Relaxed point defects in AgAlBe2O4 (R-3m)

Each is one defect in a periodic cell, named by the atoms that it adds and removes. Nearby atoms may have rearranged, and its site needn't be the most stable one. Unless it was free, the lattice is the bulk crystal's, which may come from another functional.

One O vacancy (Ag16Al16Be32O63), relaxed in HSE06:
127
Lattice="11.1666 0 0 -5.5833 9.6706 0 5.5833 3.2235 10.4699" pbc="T T T"
Ag 5.583 9.671 0.703
O 4.194 2.422 2.133
O 6.972 2.422 2.133
O 0 4.836 2.122
O 2.79 4.836 2.129
O 5.583 4.828 2.133
O 8.377 4.836 2.129
O -1.395 7.253 2.122
O 1.395 7.253 2.122
O 0 9.669 2.129
O 1.428 2.456 2.153
O 9.738 2.456 2.153
O 4.17 7.206 2.153
O 6.996 7.206 2.153
O -2.742 9.679 2.153
O 2.742 9.679 2.153
Be 4.233 0.81 2.625
Be 6.934 0.81 2.625
Be 0 3.24 2.627
Be 5.583 3.224 2.623
Be 2.818 3.261 2.625
Be 8.348 3.261 2.625
Be -1.392 5.643 2.613
Be 1.392 5.643 2.613
Be 4.168 5.6 2.625
Be 6.998 5.6 2.625
Be -2.778 8.051 2.627
Be 0 8.054 2.613
Be 2.778 8.051 2.627
Be 1.681 0.971 2.673
Be 9.486 0.971 2.673
Be 5.583 7.73 2.673
O 5.583 3.224 4.248
O 11.167 3.228 4.246
O 1.395 5.642 4.242
O 9.772 5.642 4.242
O 0 8.057 4.242
O 2.788 8.056 4.246
O 5.583 8.06 4.212
O 8.379 8.056 4.246
O 4.189 10.476 4.212
O 6.978 10.476 4.212
O 2.798 3.225 4.251
O 8.369 3.225 4.251
O 4.189 5.635 4.251
O 6.978 5.635 4.251
O -1.391 10.481 4.251
O 1.391 10.481 4.251
Al 5.583 1.617 5.244
Al 11.167 1.619 5.217
Al 1.398 4.033 5.232
Al 4.192 4.027 5.244
Al 6.975 4.027 5.244
Al 9.769 4.033 5.232
Al 0 6.447 5.231
Al 2.79 6.444 5.232
Al 8.377 6.444 5.232
Al -1.392 8.865 5.232
Al 1.392 8.865 5.232
Al 4.181 8.861 5.217
Al 6.986 8.861 5.217
Al 2.806 1.62 5.255
Al 8.36 1.62 5.255
Al 5.583 6.43 5.255
O 4.188 2.418 6.212
O 6.979 2.418 6.212
O 9.773 2.411 6.201
O 12.56 2.411 6.201
O 2.787 4.838 6.21
O 5.583 4.835 6.212
O 8.379 4.838 6.21
O 11.167 4.835 6.212
O 1.396 7.253 6.212
O 4.192 7.259 6.201
O 6.974 7.259 6.201
O 9.771 7.253 6.212
O 0 9.666 6.21
O 2.799 9.672 6.201
O 5.583 9.671 6.178
O 8.368 9.672 6.201
Be 9.765 2.421 7.842
Be 12.568 2.421 7.842
Be 2.795 4.833 7.844
Be 8.372 4.833 7.844
Be 11.167 4.836 7.848
Be 4.188 7.246 7.842
Be 6.979 7.246 7.842
Be 1.395 7.253 7.848
Be 9.771 7.253 7.848
Be 0 9.674 7.844
Be 2.786 9.674 7.842
Be 5.583 9.671 7.833
Be 8.381 9.674 7.842
Be 4.232 2.443 7.865
Be 6.934 2.443 7.865
Be 5.583 4.784 7.865
O 5.583 3.224 8.313
O 8.382 3.225 8.31
O 11.167 3.223 8.326
O 13.952 3.225 8.31
O 4.183 5.646 8.31
O 6.984 5.646 8.31
O 9.773 5.642 8.333
O 12.561 5.642 8.333
O 2.793 8.059 8.326
O 5.583 8.062 8.32
O 8.374 8.059 8.326
O 11.167 8.057 8.333
O 1.398 10.47 8.31
O 4.19 10.475 8.32
O 6.976 10.475 8.32
O 9.769 10.47 8.31
Ag 8.315 3.226 10.441
Ag 14.018 3.226 10.441
Ag 4.215 5.589 10.441
Ag 6.951 5.589 10.441
Ag 1.364 10.527 10.441
Ag 9.802 10.527 10.441
Ag 11.167 3.223 10.46
Ag 9.762 5.636 10.465
Ag 12.572 5.636 10.465
Ag 5.583 8.047 10.454
Ag 2.792 8.059 10.46
Ag 8.375 8.059 10.46
Ag 11.167 8.069 10.465
Ag 4.177 10.483 10.454
Ag 6.99 10.483 10.454
